Relaxed surfaces of GeCs2Cl6 (Fm-3m)

Miller indices refer to the conventional cell with roughly a = 10.2 Å. A slab's termination, or an adsorbate's site, needn't be the most stable one. Unless it was free, the lattice is the bulk crystal's, which may come from another functional.

A (111) slab (18 Cl, 6 Cs and 3 Ge atoms), relaxed in r2SCAN+rVV10:
27
Lattice="7.2037 0 0 -3.6019 6.2386 0 0 0 31.0846" pbc="T T F"
Cl 0 1.895 8.345
Cs 3.602 2.08 8.307
Cl -1.961 5.291 8.345
Cl 1.961 5.291 8.345
Ge 0 0 9.657
Cl 1.635 0.944 11.017
Cl 5.568 0.944 11.017
Cl 3.602 4.35 11.017
Cs 0 4.159 11.153
Cs 0 0 14.081
Cl -1.638 3.213 14.206
Cl 1.638 3.213 14.206
Cl 0 6.051 14.206
Ge 0 4.159 15.542
Cl 0 2.268 16.878
Cl -1.638 5.105 16.878
Cl 1.638 5.105 16.878
Cs 3.602 2.08 17.004
Cs 0 4.159 19.931
Cl 1.967 1.135 20.068
Cl 5.237 1.135 20.068
Cl 3.602 3.968 20.068
Ge 3.602 2.08 21.427
Cl 3.602 0.184 22.74
Cl 1.961 3.027 22.74
Cl 5.243 3.027 22.74
Cs 0 0 22.778

A (331) slab (30 Cl, 10 Cs and 5 Ge atoms), relaxed in r2SCAN+rVV10:
45
Lattice="7.2037 0 0 3.6019 15.7002 0 0 0 28.9282" pbc="T T F"
Cl 5.246 15.358 8.253
Cl 9.161 15.358 8.253
Cl 7.204 2.286 9.318
Cs 3.602 2.451 9.284
Ge 7.204 0.022 9.784
Cs 7.204 13.392 10.417
Cl 3.602 13.471 10.375
Cl 1.962 5.423 10.535
Cl 5.242 5.423 10.535
Cl 1.633 0.405 11.439
Cl 5.571 0.405 11.439
Cl 3.602 8.061 11.605
Cs 7.204 8.175 11.631
Ge 3.602 5.801 12.104
Cs 7.204 3.311 12.725
Cl 3.602 3.55 12.658
Cl 5.57 11.196 12.864
Cl 8.837 11.196 12.864
Cl 1.968 6.171 13.723
Cl 5.236 6.171 13.723
Cl 7.204 13.821 13.942
Cs 3.602 14.076 13.869
Ge 7.204 11.569 14.464
Cl 7.204 9.316 14.987
Cs 3.602 9.061 15.059
Cl 1.634 1.266 15.205
Cl 5.569 1.266 15.205
Cl 5.57 11.941 16.064
Cl 8.837 11.941 16.064
Cs 3.602 4.126 16.203
Cl 7.204 3.887 16.27
Ge 7.204 1.636 16.824
Cs 7.204 14.962 17.297
Cl 3.602 15.076 17.324
Cl 1.969 7.032 17.489
Cl 5.235 7.032 17.49
Cl 1.64 2.014 18.393
Cl 5.564 2.014 18.393
Cs 7.204 9.746 18.511
Cl 3.602 9.666 18.553
Ge 3.602 7.415 19.145
Cs 7.204 4.986 19.644
Cl 3.602 5.15 19.61
Cl 1.957 7.779 20.675
Cl 5.246 7.779 20.675

A (110) slab (18 Cl, 6 Cs and 3 Ge atoms), relaxed in r2SCAN+rVV10:
27
Lattice="7.2037 0 0 0 10.1876 0 0 0 26.8708" pbc="T T F"
Cl 1.644 0 8.241
Cl 5.56 0 8.241
Ge 0 0 9.815
Cl 0 2.319 9.878
Cs 3.602 2.427 9.904
Cs 3.602 7.761 9.904
Cl 0 7.868 9.878
Cl 1.632 0 11.514
Cl 5.572 0 11.514
Cl 1.968 5.094 11.793
Cl 5.236 5.094 11.793
Cs 0 2.525 13.435
Cl 3.602 2.782 13.435
Ge 3.602 5.094 13.435
Cl 3.602 7.405 13.435
Cs 0 7.663 13.435
Cl 1.968 5.094 15.078
Cl 5.236 5.094 15.078
Cl 1.632 0 15.356
Cl 5.572 0 15.356
Cl 0 2.319 16.993
Cs 3.602 2.427 16.967
Cs 3.602 7.761 16.967
Cl 0 7.868 16.993
Ge 0 0 17.056
Cl 1.644 0 18.63
Cl 5.56 0 18.63

A (211) slab (30 Cl, 10 Cs and 5 Ge atoms), relaxed in r2SCAN+rVV10 with the first 18 atoms held:
45
Lattice="7.2037 0 0 0 17.6455 0 0 0 27.7266" pbc="T T F"
Cl 1.958 13.106 12.167
Cl 5.245 13.106 12.167
Cl 1.644 4.54 12.349
Cl 5.56 4.54 12.349
Cl 3.602 10.422 13.116
Cs 0 1.47 13.298
Ge 0 5.882 13.298
Cs 0 10.293 13.298
Cl 3.602 1.342 13.48
Cl 1.644 7.224 14.247
Cl 5.56 7.224 14.247
Cl 1.958 16.304 14.429
Cl 5.245 16.304 14.429
Cl 0 4.54 15.196
Ge 3.602 0 15.378
Cs 3.602 4.411 15.378
Cs 3.602 13.234 15.378
Cl 0 13.106 15.559
Cl 1.562 16.252 8.267
Cl 5.641 16.252 8.267
Cs 0 13.122 9.179
Cl 3.602 13.096 9.34
Ge 0 17.327 9.483
Cl 1.562 1.194 10.02
Cl 5.642 1.194 10.02
Cl 1.965 10.412 10.292
Cl 5.238 10.412 10.292
Ge 3.602 11.746 11.214
Cs 3.602 16.156 11.244
Cs 3.602 7.324 11.282
Cl 0 16.077 11.293
Cl 0 7.232 11.422
Cl 1.96 1.315 16.313
Cl 5.244 1.315 16.313
Cl 1.621 10.402 16.436
Cl 5.583 10.402 16.436
Cl 3.602 16.281 17.25
Cs 0 7.3 17.374
Ge 0 11.727 17.433
Cs 0 16.123 17.382
Cl 3.602 6.973 17.837
Cl 1.64 13.01 18.401
Cl 5.563 13.01 18.401
Cs 3.602 10.004 19.209
Cl 0 10.306 19.291

A (111) slab (24 Cl, 8 Cs and 4 Ge atoms), relaxed in r2SCAN+rVV10 with the first 10 atoms held:
36
Lattice="7.2037 0 0 -3.6019 6.2386 0 0 0 36.9664" pbc="T T F"
Ge 0 4.159 15.542
Cl 0 2.261 16.884
Cl -1.644 5.108 16.884
Cl 1.644 5.108 16.884
Cs 3.602 2.08 17.013
Cs 0 4.159 19.954
Cl 1.958 1.131 20.082
Cl 5.245 1.131 20.082
Cl 3.602 3.977 20.082
Ge 3.602 2.08 21.424
Cl 0 1.896 8.349
Cs 3.602 2.08 8.31
Cl -1.96 5.291 8.349
Cl 1.96 5.291 8.349
Ge 0 0 9.66
Cl 1.634 0.944 11.021
Cl 5.569 0.944 11.021
Cl 3.602 4.351 11.021
Cs 0 4.159 11.157
Cs 0 0 14.085
Cl -1.64 3.212 14.212
Cl 1.64 3.212 14.212
Cl 0 6.052 14.212
Cl 3.602 0.186 22.755
Cl 1.962 3.026 22.755
Cl 5.242 3.026 22.755
Cs 0 0 22.881
Cs 3.602 2.08 25.81
Cl 0 1.887 25.945
Cl -1.968 5.295 25.945
Cl 1.968 5.295 25.945
Ge 0 0 27.306
Cl 1.642 0.948 28.617
Cl 5.562 0.948 28.617
Cl 3.602 4.343 28.617
Cs 0 4.159 28.657
